Relaxed structures from a DFT study of Hf(OtBu)4 adsorbed on bare Ru(0001)

They can include metastable forms and reference structures, such as a clean host or a free molecule. Learned potentials proposed many of the starting structures, and made any amorphous part.

A slab (C16H36HfO4Ru100), relaxed in r2SCAN+rVV10 with the first 50 atoms held:
157
Lattice="13.485 0 0 -6.7425 11.6784 0 0 0 30" pbc="T T F"
Ru 0 1.557 5
Ru 2.697 1.557 5
Ru 5.394 1.557 5
Ru 8.091 1.557 5
Ru 10.788 1.557 5
Ru -1.349 3.893 5
Ru 1.349 3.893 5
Ru 4.045 3.893 5
Ru 6.742 3.893 5
Ru 9.44 3.893 5
Ru -2.697 6.229 5
Ru 0 6.229 5
Ru 2.697 6.229 5
Ru 5.394 6.229 5
Ru 8.091 6.229 5
Ru -4.045 8.564 5
Ru -1.349 8.564 5
Ru 1.349 8.564 5
Ru 4.045 8.564 5
Ru 6.742 8.564 5
Ru -5.394 10.9 5
Ru -2.697 10.9 5
Ru 0 10.9 5
Ru 2.697 10.9 5
Ru 5.394 10.9 5
Ru 1.349 0.779 7.126
Ru 4.045 0.779 7.126
Ru 6.742 0.779 7.126
Ru 9.44 0.779 7.126
Ru 12.136 0.779 7.126
Ru 0 3.114 7.126
Ru 2.697 3.114 7.126
Ru 5.394 3.114 7.126
Ru 8.091 3.114 7.126
Ru 10.788 3.114 7.126
Ru -1.349 5.45 7.126
Ru 1.349 5.45 7.126
Ru 4.045 5.45 7.126
Ru 6.742 5.45 7.126
Ru 9.44 5.45 7.126
Ru -2.697 7.786 7.126
Ru 0 7.786 7.126
Ru 2.697 7.786 7.126
Ru 5.394 7.786 7.126
Ru 8.091 7.786 7.126
Ru -4.045 10.121 7.126
Ru -1.349 10.121 7.126
Ru 1.349 10.121 7.126
Ru 4.045 10.121 7.126
Ru 6.742 10.121 7.126
Ru 8.095 1.556 9.248
Ru 10.788 1.552 9.25
Ru 9.447 3.906 9.245
Ru -2.704 6.221 9.246
Ru 0.006 6.224 9.248
Ru 5.391 6.231 9.246
Ru 8.093 6.229 9.245
Ru -1.343 8.547 9.204
Ru -5.401 10.896 9.248
Ru -2.704 10.918 9.241
Ru 5.393 10.898 9.249
Ru 5.389 1.548 9.287
Ru 0.002 1.555 9.253
Ru 2.703 1.555 9.266
Ru -1.346 3.888 9.256
Ru 1.35 3.898 9.258
Ru 4.045 3.898 9.269
Ru 6.739 3.895 9.259
Ru 2.698 6.226 9.256
Ru -4.046 8.566 9.251
Ru 1.343 8.579 9.272
Ru 4.046 8.564 9.257
Ru 6.738 8.564 9.251
Ru 0.007 10.916 9.268
Ru 2.681 10.897 9.272
Ru -1.393 10.07 11.247
Ru 1.323 0.754 11.302
Ru 9.478 0.781 11.285
Ru 12.133 0.784 11.296
Ru -0.025 3.129 11.297
Ru 2.694 3.137 11.317
Ru 10.824 3.119 11.287
Ru 5.392 3.162 11.301
Ru 8.126 3.152 11.295
Ru -1.344 5.447 11.301
Ru 1.34 5.435 11.298
Ru 4.053 5.458 11.302
Ru 6.735 5.476 11.298
Ru 9.453 5.477 11.298
Ru -2.698 7.781 11.295
Ru -0.035 7.767 11.285
Ru 2.696 7.771 11.323
Ru 5.42 7.777 11.299
Ru 8.088 7.787 11.305
Ru -4.048 10.076 11.291
Ru 4.08 10.141 11.302
Ru 6.724 10.101 11.297
Ru 4.037 0.756 11.403
Ru 6.779 0.867 11.383
Ru 1.321 10.108 11.405
H 2.173 2.641 13.314
H 8.449 3.391 13.283
H 3.111 8.088 13.25
H 1.181 0.625 13.356
H 3.681 10.393 13.518
O 4.094 0.577 13.585
O 6.871 0.982 13.584
H 5.945 3.468 13.584
O 0.993 9.988 13.573
Hf -0.962 10.897 13.661
H 9.31 1.868 13.772
H 1.485 7.451 13.831
H -1.878 7.249 13.964
H -4.762 10.84 14.018
C 8.583 2.622 14.084
C 2.361 8.05 14.085
C 1.768 0.212 14.208
H -3.988 8.603 14.231
C 2.733 2.496 14.264
H 3.618 3.123 14.261
C 3.04 1.014 14.463
C 7.261 2.011 14.505
C 1.97 9.468 14.491
C 3.202 10.36 14.51
C 6.204 3.099 14.589
H 2.948 11.389 14.767
H 9.023 3.211 14.894
H 2.916 7.539 14.877
H 1.069 0.288 15.046
H 2.045 2.855 15.034
C -1.721 7.294 15.047
O -1.707 9.7 14.986
H 5.305 2.729 15.069
H 6.579 3.958 15.15
H -0.648 7.233 15.233
H 3.948 9.985 15.215
C -3.82 8.599 15.312
H -2.196 6.416 15.492
C -2.323 8.578 15.611
H -4.304 7.711 15.726
H -4.293 9.48 15.749
H 8.294 0.703 15.899
C 3.491 0.773 15.908
C 7.431 1.367 15.882
H 0.539 8.691 15.908
C 1.359 9.402 15.889
H 4.373 1.368 16.146
H -3.01 11.4 16.055
H 6.539 0.794 16.154
H 0.971 10.372 16.2
H 2.699 1.057 16.603
H 7.576 2.137 16.643
H 2.115 9.088 16.612
C -2.093 8.676 17.119
H -1.029 8.656 17.356
H -2.514 9.607 17.506
H -2.576 7.842 17.632

A slab (C16H36HfO4Ru100), relaxed in r2SCAN+rVV10 with the first 50 atoms held:
157
Lattice="13.485 0 0 -6.7425 11.6784 0 0 0 30" pbc="T T F"
Ru 0 1.557 5
Ru 2.697 1.557 5
Ru 5.394 1.557 5
Ru 8.091 1.557 5
Ru 10.788 1.557 5
Ru -1.349 3.893 5
Ru 1.349 3.893 5
Ru 4.045 3.893 5
Ru 6.742 3.893 5
Ru 9.44 3.893 5
Ru -2.697 6.229 5
Ru 0 6.229 5
Ru 2.697 6.229 5
Ru 5.394 6.229 5
Ru 8.091 6.229 5
Ru -4.045 8.564 5
Ru -1.349 8.564 5
Ru 1.349 8.564 5
Ru 4.045 8.564 5
Ru 6.742 8.564 5
Ru -5.394 10.9 5
Ru -2.697 10.9 5
Ru 0 10.9 5
Ru 2.697 10.9 5
Ru 5.394 10.9 5
Ru 1.349 0.779 7.126
Ru 4.045 0.779 7.126
Ru 6.742 0.779 7.126
Ru 9.44 0.779 7.126
Ru 12.136 0.779 7.126
Ru 0 3.114 7.126
Ru 2.697 3.114 7.126
Ru 5.394 3.114 7.126
Ru 8.091 3.114 7.126
Ru 10.788 3.114 7.126
Ru -1.349 5.45 7.126
Ru 1.349 5.45 7.126
Ru 4.045 5.45 7.126
Ru 6.742 5.45 7.126
Ru 9.44 5.45 7.126
Ru -2.697 7.786 7.126
Ru 0 7.786 7.126
Ru 2.697 7.786 7.126
Ru 5.394 7.786 7.126
Ru 8.091 7.786 7.126
Ru -4.045 10.121 7.126
Ru -1.349 10.121 7.126
Ru 1.349 10.121 7.126
Ru 4.045 10.121 7.126
Ru 6.742 10.121 7.126
Ru 8.091 6.232 9.25
Ru -4.054 8.563 9.246
Ru -1.357 8.573 9.227
Ru 4.051 8.57 9.226
Ru 6.75 8.563 9.246
Ru -0.002 1.557 9.262
Ru 2.696 1.557 9.261
Ru 5.392 1.559 9.254
Ru 8.091 1.559 9.262
Ru 10.789 1.559 9.255
Ru -1.355 3.887 9.254
Ru 1.348 3.903 9.265
Ru 4.05 3.89 9.254
Ru 6.744 3.891 9.251
Ru 9.437 3.889 9.251
Ru -2.698 6.227 9.255
Ru 0.009 6.226 9.252
Ru 2.688 6.225 9.253
Ru 5.395 6.226 9.256
Ru 1.348 8.565 9.251
Ru -5.394 10.903 9.257
Ru -2.699 10.905 9.252
Ru 0.006 10.889 9.265
Ru 2.69 10.891 9.267
Ru 5.396 10.905 9.253
Ru 1.35 0.742 11.303
Ru 4.031 0.775 11.298
Ru 6.715 0.788 11.314
Ru 9.467 0.787 11.316
Ru 12.151 0.773 11.3
Ru -0.025 3.106 11.315
Ru 2.724 3.103 11.312
Ru 5.411 3.12 11.3
Ru 8.091 3.142 11.301
Ru 10.772 3.122 11.302
Ru 6.746 5.442 11.307
Ru 9.441 5.443 11.305
Ru -1.38 5.473 11.294
Ru 4.081 5.475 11.295
Ru -2.696 7.785 11.298
Ru -0.048 7.779 11.275
Ru 2.745 7.779 11.276
Ru 5.395 7.786 11.298
Ru 8.091 7.788 11.306
Ru -4.041 10.122 11.307
Ru -1.377 10.101 11.292
Ru 4.074 10.101 11.292
Ru 6.741 10.123 11.306
Ru 1.349 5.493 11.397
Ru 1.35 10.083 11.399
H 6.953 0.896 13.34
H 9.191 0.901 13.34
H 0.261 2.964 13.332
H 2.499 2.973 13.336
O 1.361 5.633 13.546
O 1.345 9.912 13.541
Hf 1.353 7.769 13.871
H -0.765 4.26 14.068
H 3.504 4.291 14.059
H -2.302 6.429 14.078
H 5.045 6.523 14.062
H -2.344 9.014 14.053
H 5.007 9.107 14.08
H -0.799 11.254 14.053
H 3.47 11.282 14.077
C 6.822 0.202 14.204
C 9.323 0.217 14.212
C 0.124 3.646 14.205
C 2.625 3.664 14.204
C 1.369 4.498 14.432
C 1.335 11.044 14.432
H 6.637 0.882 15.04
H 9.487 0.907 15.045
H -0.043 2.953 15.033
H 2.808 2.979 15.037
O -0.227 7.764 14.96
O 2.929 7.78 14.966
C -2.282 8.982 15.146
C -2.242 6.485 15.171
C 4.981 6.557 15.155
C 4.949 9.054 15.173
H -1.731 5.594 15.54
H 4.492 5.646 15.505
H -3.3 8.961 15.543
H -1.797 9.895 15.495
H 4.44 9.946 15.54
H -3.261 6.483 15.565
H 5.998 6.575 15.554
C -1.502 7.75 15.591
C 4.204 7.792 15.597
H 5.967 9.052 15.567
C 1.368 5.011 15.872
C 1.33 10.526 15.871
H 0.447 9.914 16.047
H 0.486 5.623 16.054
H 2.25 5.624 16.052
H 2.211 9.913 16.054
H 1.37 4.174 16.572
H 1.327 11.362 16.572
C -1.297 7.767 17.105
C 3.999 7.779 17.111
H -0.721 6.898 17.427
H 3.46 6.882 17.42
H -0.762 8.667 17.413
H 3.426 8.651 17.43
H -2.262 7.749 17.617
H 4.963 7.794 17.623

A slab (C16H36HfO4Ru100), relaxed in r2SCAN+rVV10 with the first 50 atoms held:
157
Lattice="13.485 0 0 -6.7425 11.6784 0 0 0 30" pbc="T T F"
Ru 0 1.557 5
Ru 2.697 1.557 5
Ru 5.394 1.557 5
Ru 8.091 1.557 5
Ru 10.788 1.557 5
Ru -1.349 3.893 5
Ru 1.349 3.893 5
Ru 4.045 3.893 5
Ru 6.742 3.893 5
Ru 9.44 3.893 5
Ru -2.697 6.229 5
Ru 0 6.229 5
Ru 2.697 6.229 5
Ru 5.394 6.229 5
Ru 8.091 6.229 5
Ru -4.045 8.564 5
Ru -1.349 8.564 5
Ru 1.349 8.564 5
Ru 4.045 8.564 5
Ru 6.742 8.564 5
Ru -5.394 10.9 5
Ru -2.697 10.9 5
Ru 0 10.9 5
Ru 2.697 10.9 5
Ru 5.394 10.9 5
Ru 1.349 0.779 7.126
Ru 4.045 0.779 7.126
Ru 6.742 0.779 7.126
Ru 9.44 0.779 7.126
Ru 12.136 0.779 7.126
Ru 0 3.114 7.126
Ru 2.697 3.114 7.126
Ru 5.394 3.114 7.126
Ru 8.091 3.114 7.126
Ru 10.788 3.114 7.126
Ru -1.349 5.45 7.126
Ru 1.349 5.45 7.126
Ru 4.045 5.45 7.126
Ru 6.742 5.45 7.126
Ru 9.44 5.45 7.126
Ru -2.697 7.786 7.126
Ru 0 7.786 7.126
Ru 2.697 7.786 7.126
Ru 5.394 7.786 7.126
Ru 8.091 7.786 7.126
Ru -4.045 10.121 7.126
Ru -1.349 10.121 7.126
Ru 1.349 10.121 7.126
Ru 4.045 10.121 7.126
Ru 6.742 10.121 7.126
Ru 6.745 3.893 9.247
Ru 0.009 6.214 9.236
Ru 5.392 6.218 9.25
Ru 8.093 6.229 9.238
Ru -4.057 8.563 9.246
Ru -1.366 8.582 9.21
Ru 6.753 8.564 9.248
Ru -2.703 10.908 9.248
Ru -0.004 1.558 9.259
Ru 2.7 1.558 9.254
Ru 5.396 1.556 9.252
Ru 8.093 1.555 9.251
Ru 10.784 1.555 9.253
Ru -1.352 3.888 9.257
Ru 1.35 3.899 9.263
Ru 4.05 3.894 9.257
Ru 9.441 3.893 9.251
Ru -2.695 6.225 9.254
Ru 2.686 6.233 9.279
Ru 1.365 8.571 9.27
Ru 4.046 8.568 9.259
Ru -5.397 10.902 9.258
Ru 0.009 10.89 9.271
Ru 2.684 10.891 9.286
Ru 5.391 10.905 9.258
Ru -0.063 7.774 11.233
Ru 1.355 0.75 11.297
Ru 4.033 0.783 11.297
Ru 6.732 0.805 11.298
Ru 9.466 0.807 11.302
Ru 12.139 0.785 11.3
Ru -0.015 3.104 11.318
Ru 2.73 3.095 11.298
Ru 5.414 3.111 11.301
Ru 8.097 3.13 11.297
Ru 10.769 3.108 11.305
Ru 4.081 5.419 11.285
Ru 6.76 5.421 11.294
Ru 9.438 5.439 11.3
Ru -1.378 5.459 11.295
Ru -2.703 7.789 11.304
Ru 5.44 7.765 11.296
Ru 8.109 7.786 11.29
Ru -4.056 10.129 11.299
Ru -1.376 10.115 11.291
Ru 6.777 10.142 11.291
Ru 4.064 10.153 11.318
Ru 1.331 5.45 11.398
Ru 2.771 7.78 11.373
Ru 1.3 10.123 11.429
H 5.812 8.013 13.216
H 0.513 2.882 13.315
H 4.665 9.977 13.314
H 7.506 0.96 13.444
H 2.826 3.314 13.461
H -3.09 7.533 13.524
O 2.904 7.764 13.537
O 1.165 5.595 13.563
Hf 0.793 7.702 13.649
H -1.285 11.198 13.609
O 0.983 9.825 13.684
H 5.118 6.453 13.875
H 9.04 0.405 14.135
H -0.739 3.889 14.149
C 5.262 7.518 14.061
C 0.254 3.455 14.237
C 7.967 0.49 14.331
C 4.132 9.73 14.261
H 3.173 10.233 14.279
C 2.707 3.909 14.385
H 3.474 4.686 14.379
H -2.254 5.441 14.354
C 3.958 8.224 14.393
H -2.908 9.078 14.386
C 1.316 4.515 14.498
C -3.083 8.014 14.519
C 0.578 10.828 14.644
C -0.934 10.978 14.629
O -0.738 7.556 14.844
H 5.988 7.632 14.872
H -4.087 7.87 14.928
H 0.245 2.691 15.018
H -1.4 10.059 14.971
H 4.787 10.134 15.038
H 7.817 1.193 15.154
H 2.901 3.214 15.207
H 5.487 0.127 15.267
C -2.353 5.829 15.372
C -2.032 7.324 15.383
H 10.099 5.668 15.689
C 3.585 7.84 15.827
C 1.148 5.075 15.913
H -1.704 5.261 16.039
H 0.224 5.641 15.995
H 3.666 6.76 15.951
C 1.01 10.371 16.041
H 2.568 8.149 16.073
H 2.096 10.357 16.14
H 1.977 5.735 16.16
H 0.61 9.376 16.251
H 4.262 8.315 16.54
H 1.135 4.263 16.642
C -2.058 7.864 16.812
H -1.883 8.942 16.823
H 0.612 11.055 16.793
H -3.022 7.667 17.283
H -1.277 7.382 17.405

The free adsorbate (C16H36HfO4), relaxed in r2SCAN+rVV10:
57
C16H36HfO4
Hf -0.05 0.002 -0.413
C 3.254 -0.687 -2.705
C 2.501 -1.535 -1.685
C 3.235 -1.541 -0.346
C 2.31 -2.959 -2.199
O 1.22 -0.964 -1.499
H 4.249 -1.093 -2.895
H 2.702 -0.658 -3.646
H 3.359 0.335 -2.336
H 3.341 -0.518 0.025
H 4.231 -1.978 -0.439
H 2.671 -2.121 0.388
H 1.747 -3.546 -1.471
H 3.271 -3.446 -2.372
H 1.751 -2.945 -3.136
C -2.349 2.444 -2.726
C -2.697 1.271 -1.815
C -3.676 0.325 -2.502
C -3.27 1.771 -0.491
O -1.507 0.553 -1.551
H -1.907 2.078 -3.654
H -3.237 3.03 -2.969
H -1.625 3.097 -2.234
H -4.611 0.834 -2.742
H -3.239 -0.058 -3.425
H -3.897 -0.521 -1.849
H -3.479 0.924 0.167
H -2.55 2.428 0.004
H -4.197 2.328 -0.643
C 1.614 1.647 2.632
C 1.336 2.419 1.345
C 0.317 3.527 1.592
C 2.626 2.992 0.767
O 0.791 1.525 0.397
H 2.028 2.3 3.402
H 0.691 1.203 3.008
H 2.328 0.843 2.439
H -0.607 3.104 1.991
H 0.088 4.04 0.656
H 0.699 4.26 2.306
H 2.419 3.511 -0.17
H 3.088 3.696 1.462
H 3.336 2.187 0.566
C -0.615 -3.485 1.326
C -1.177 -2.158 1.829
C -0.706 -1.878 3.253
C -2.701 -2.155 1.754
O -0.693 -1.126 0.997
H -0.965 -4.318 1.938
H -0.926 -3.656 0.294
H 0.476 -3.465 1.358
H -1.05 -2.654 3.939
H -1.094 -0.916 3.593
H 0.384 -1.841 3.286
H -3.127 -2.941 2.381
H -3.025 -2.316 0.724
H -3.089 -1.192 2.092

A slab (C16H36HfO4Ru100), relaxed in rev-vdW-DF2 with the first 50 atoms held:
157
Lattice="13.5565 0 0 -6.7782 11.7403 0 0 0 30.159" pbc="T T F"
Ru 0 1.565 5.027
Ru 2.711 1.565 5.027
Ru 5.423 1.565 5.027
Ru 8.134 1.565 5.027
Ru 10.845 1.565 5.027
Ru -1.356 3.914 5.027
Ru 1.356 3.914 5.027
Ru 4.066 3.914 5.027
Ru 6.778 3.914 5.027
Ru 9.49 3.914 5.027
Ru -2.711 6.262 5.027
Ru 0 6.262 5.027
Ru 2.711 6.262 5.027
Ru 5.423 6.262 5.027
Ru 8.134 6.262 5.027
Ru -4.066 8.609 5.027
Ru -1.356 8.609 5.027
Ru 1.356 8.609 5.027
Ru 4.066 8.609 5.027
Ru 6.778 8.609 5.027
Ru -5.423 10.958 5.027
Ru -2.711 10.958 5.027
Ru 0 10.958 5.027
Ru 2.711 10.958 5.027
Ru 5.423 10.958 5.027
Ru 1.356 0.783 7.164
Ru 4.066 0.783 7.164
Ru 6.778 0.783 7.164
Ru 9.49 0.783 7.164
Ru 12.2 0.783 7.164
Ru 0 3.131 7.164
Ru 2.711 3.131 7.164
Ru 5.423 3.131 7.164
Ru 8.134 3.131 7.164
Ru 10.845 3.131 7.164
Ru -1.356 5.479 7.164
Ru 1.356 5.479 7.164
Ru 4.066 5.479 7.164
Ru 6.778 5.479 7.164
Ru 9.49 5.479 7.164
Ru -2.711 7.827 7.164
Ru 0 7.827 7.164
Ru 2.711 7.827 7.164
Ru 5.423 7.827 7.164
Ru 8.134 7.827 7.164
Ru -4.066 10.175 7.164
Ru -1.356 10.175 7.164
Ru 1.356 10.175 7.164
Ru 4.066 10.175 7.164
Ru 6.778 10.175 7.164
Ru 0.001 1.564 9.3
Ru 2.718 1.563 9.314
Ru 5.418 1.555 9.339
Ru 8.136 1.564 9.298
Ru 10.844 1.561 9.297
Ru -1.354 3.909 9.301
Ru 1.356 3.919 9.304
Ru 4.067 3.918 9.313
Ru 6.774 3.915 9.305
Ru 9.495 3.926 9.293
Ru -2.719 6.255 9.293
Ru 0.005 6.259 9.295
Ru 2.711 6.259 9.303
Ru 5.419 6.265 9.293
Ru 8.135 6.263 9.293
Ru -4.069 8.613 9.298
Ru -1.352 8.594 9.254
Ru 1.348 8.626 9.321
Ru 4.067 8.611 9.304
Ru 6.773 8.609 9.298
Ru -5.43 10.955 9.296
Ru -2.719 10.976 9.291
Ru 0.008 10.976 9.323
Ru 2.693 10.955 9.322
Ru 5.42 10.956 9.297
Ru 9.528 0.786 11.348
Ru 10.877 3.136 11.347
Ru 8.162 3.173 11.35
Ru -0.038 7.807 11.346
Ru -1.4 10.125 11.31
Ru 1.326 0.763 11.36
Ru 12.197 0.786 11.357
Ru -0.024 3.143 11.356
Ru 2.707 3.155 11.373
Ru 5.421 3.181 11.359
Ru -1.353 5.478 11.361
Ru 1.346 5.464 11.357
Ru 4.075 5.487 11.362
Ru 6.773 5.5 11.36
Ru 9.498 5.502 11.36
Ru -2.713 7.822 11.355
Ru 2.711 7.811 11.379
Ru 5.445 7.82 11.361
Ru 8.13 7.83 11.365
Ru -4.071 10.13 11.353
Ru 4.101 10.194 11.362
Ru 6.76 10.158 11.359
Ru 4.056 0.76 11.471
Ru 6.816 0.875 11.46
Ru 1.328 10.161 11.477
H 3.105 8.111 13.319
H 1.211 0.68 13.437
H 2.241 2.704 13.396
H 8.642 3.258 13.395
H 3.654 10.462 13.618
O 4.105 0.568 13.654
O 6.896 0.98 13.687
H 6.114 3.514 13.698
O 0.988 10.026 13.66
Hf -0.972 10.949 13.745
H 9.4 1.701 13.928
H 1.465 7.466 13.896
H -1.963 7.275 14.065
C 8.713 2.509 14.228
C 2.348 8.064 14.159
H -4.837 10.951 14.183
C 1.77 0.285 14.325
C 2.813 2.543 14.346
H 3.729 3.139 14.323
H -4.055 8.694 14.323
C 3.073 1.049 14.554
C 7.346 1.981 14.632
C 1.961 9.482 14.585
C 3.204 10.369 14.628
C 6.356 3.139 14.713
H 9.178 3.082 15.048
H 2.906 7.537 14.95
H 2.967 11.387 14.964
H 2.146 2.936 15.13
O -1.737 9.745 15.064
H 1.063 0.433 15.158
H 5.43 2.836 15.21
C -1.804 7.331 15.156
H 6.793 3.983 15.269
H -0.723 7.247 15.342
H 3.97 9.94 15.292
C -3.881 8.687 15.412
H -2.3 6.462 15.616
C -2.379 8.638 15.708
H -4.384 7.801 15.83
H -4.341 9.581 15.856
H 8.297 0.604 16.035
C 3.545 0.812 15.997
C 7.462 1.314 16.009
H 0.527 8.658 15.993
C 1.339 9.391 15.983
H 4.444 1.402 16.218
H -3.003 11.491 16.154
H 6.534 0.782 16.271
H 0.93 10.356 16.308
H 2.761 1.116 16.706
H 2.103 9.079 16.71
H 7.638 2.077 16.782
C -2.141 8.749 17.219
H -1.069 8.707 17.457
H -2.543 9.7 17.602
H -2.645 7.926 17.747

A slab (C16H36HfO4Ru100), relaxed in vdW-DF2 with the first 50 atoms held:
157
Lattice="13.9732 0 0 -6.9866 12.1011 0 0 0 31.086" pbc="T T F"
Ru 0 1.613 5.181
Ru 2.795 1.613 5.181
Ru 5.589 1.613 5.181
Ru 8.384 1.613 5.181
Ru 11.178 1.613 5.181
Ru -1.398 4.034 5.181
Ru 1.398 4.034 5.181
Ru 4.191 4.034 5.181
Ru 6.986 4.034 5.181
Ru 9.782 4.034 5.181
Ru -2.795 6.455 5.181
Ru 0 6.455 5.181
Ru 2.795 6.455 5.181
Ru 5.589 6.455 5.181
Ru 8.384 6.455 5.181
Ru -4.191 8.874 5.181
Ru -1.398 8.874 5.181
Ru 1.398 8.874 5.181
Ru 4.191 8.874 5.181
Ru 6.986 8.874 5.181
Ru -5.589 11.295 5.181
Ru -2.795 11.295 5.181
Ru 0 11.295 5.181
Ru 2.795 11.295 5.181
Ru 5.589 11.295 5.181
Ru 1.398 0.807 7.384
Ru 4.191 0.807 7.384
Ru 6.986 0.807 7.384
Ru 9.782 0.807 7.384
Ru 12.575 0.807 7.384
Ru 0 3.227 7.384
Ru 2.795 3.227 7.384
Ru 5.589 3.227 7.384
Ru 8.384 3.227 7.384
Ru 11.178 3.227 7.384
Ru -1.398 5.647 7.384
Ru 1.398 5.647 7.384
Ru 4.191 5.647 7.384
Ru 6.986 5.647 7.384
Ru 9.782 5.647 7.384
Ru -2.795 8.068 7.384
Ru 0 8.068 7.384
Ru 2.795 8.068 7.384
Ru 5.589 8.068 7.384
Ru 8.384 8.068 7.384
Ru -4.191 10.487 7.384
Ru -1.398 10.487 7.384
Ru 1.398 10.487 7.384
Ru 4.191 10.487 7.384
Ru 6.986 10.487 7.384
Ru -0.004 1.615 9.588
Ru 2.804 1.608 9.603
Ru 5.576 1.607 9.6
Ru 8.389 1.616 9.562
Ru 11.178 1.615 9.586
Ru -1.4 4.036 9.585
Ru 1.394 4.037 9.588
Ru 4.188 4.04 9.582
Ru 6.981 4.037 9.587
Ru 9.781 4.042 9.581
Ru -2.802 6.451 9.582
Ru -0.001 6.455 9.586
Ru 2.793 6.456 9.586
Ru 5.587 6.458 9.582
Ru 8.384 6.455 9.584
Ru -4.197 8.878 9.588
Ru -1.397 8.87 9.563
Ru 1.39 8.893 9.606
Ru 4.191 8.875 9.587
Ru 6.983 8.875 9.582
Ru -5.596 11.296 9.582
Ru -2.795 11.31 9.601
Ru -0.001 11.295 9.599
Ru 2.776 11.293 9.605
Ru 5.588 11.296 9.585
Ru 1.363 0.801 11.703
Ru 6.997 0.845 11.702
Ru 9.78 0.845 11.698
Ru 12.581 0.818 11.704
Ru -0.027 3.243 11.704
Ru 8.382 3.228 11.704
Ru 11.173 3.225 11.713
Ru 2.782 3.262 11.702
Ru 5.622 3.253 11.7
Ru 1.39 5.64 11.705
Ru 6.979 5.65 11.712
Ru 9.78 5.649 11.714
Ru -1.398 5.654 11.713
Ru 4.199 5.66 11.708
Ru 2.798 8.038 11.703
Ru -2.796 8.07 11.705
Ru -0.032 8.051 11.7
Ru 5.605 8.06 11.707
Ru 8.379 8.075 11.713
Ru -4.197 10.449 11.701
Ru -1.425 10.46 11.704
Ru 4.221 10.501 11.702
Ru 6.98 10.477 11.708
Ru 4.223 0.792 11.842
Ru 1.367 10.508 11.849
H 1.605 0.913 13.948
H 2.815 3.027 13.943
H 3.998 10.423 13.948
H 2.779 8.316 13.955
O 4.412 0.707 14.137
O 1.186 10.64 14.135
Hf -0.692 11.732 14.474
H 9.331 2.277 14.744
H 7.063 3.583 14.741
H -1.45 7.778 14.746
H -3.726 9.081 14.745
C 2.06 0.603 14.902
C 3.32 2.795 14.894
H 4.299 3.27 14.886
H 1.299 8.081 14.904
C 2.279 8.555 14.906
C 3.54 10.747 14.896
H -4.844 11.619 14.902
H 3.457 11.832 14.881
C 3.43 1.274 15.101
C 2.169 10.078 15.102
O 7.113 1.049 15.548
O -1.509 10.31 15.545
H 1.36 0.91 15.684
H 2.707 3.25 15.678
H 2.893 8.107 15.692
H 4.238 10.45 15.685
C 9.238 2.21 15.831
C 7.049 3.47 15.828
C -1.442 7.892 15.833
C -3.633 9.149 15.832
H 9.768 1.32 16.174
C 7.752 2.16 16.243
H 6.012 3.481 16.168
H -0.408 7.881 16.178
C -2.147 9.202 16.243
H -4.163 10.04 16.173
H 9.724 3.086 16.27
H 7.56 4.331 16.268
H -1.956 7.031 16.271
H -4.118 8.274 16.272
C 3.908 1.005 16.548
C 1.694 10.359 16.547
H 4.874 1.469 16.731
H 0.727 9.898 16.736
H 1.609 11.428 16.728
H -2.991 12.039 16.736
H 3.184 1.423 17.252
H 2.418 9.945 17.254
C 7.619 1.933 17.766
C -2.015 9.434 17.765
H 8.103 1.002 18.065
H 6.57 1.886 18.063
H -0.966 9.484 18.063
H -2.501 10.365 18.062
H 8.092 2.755 18.31
H -2.486 8.613 18.312
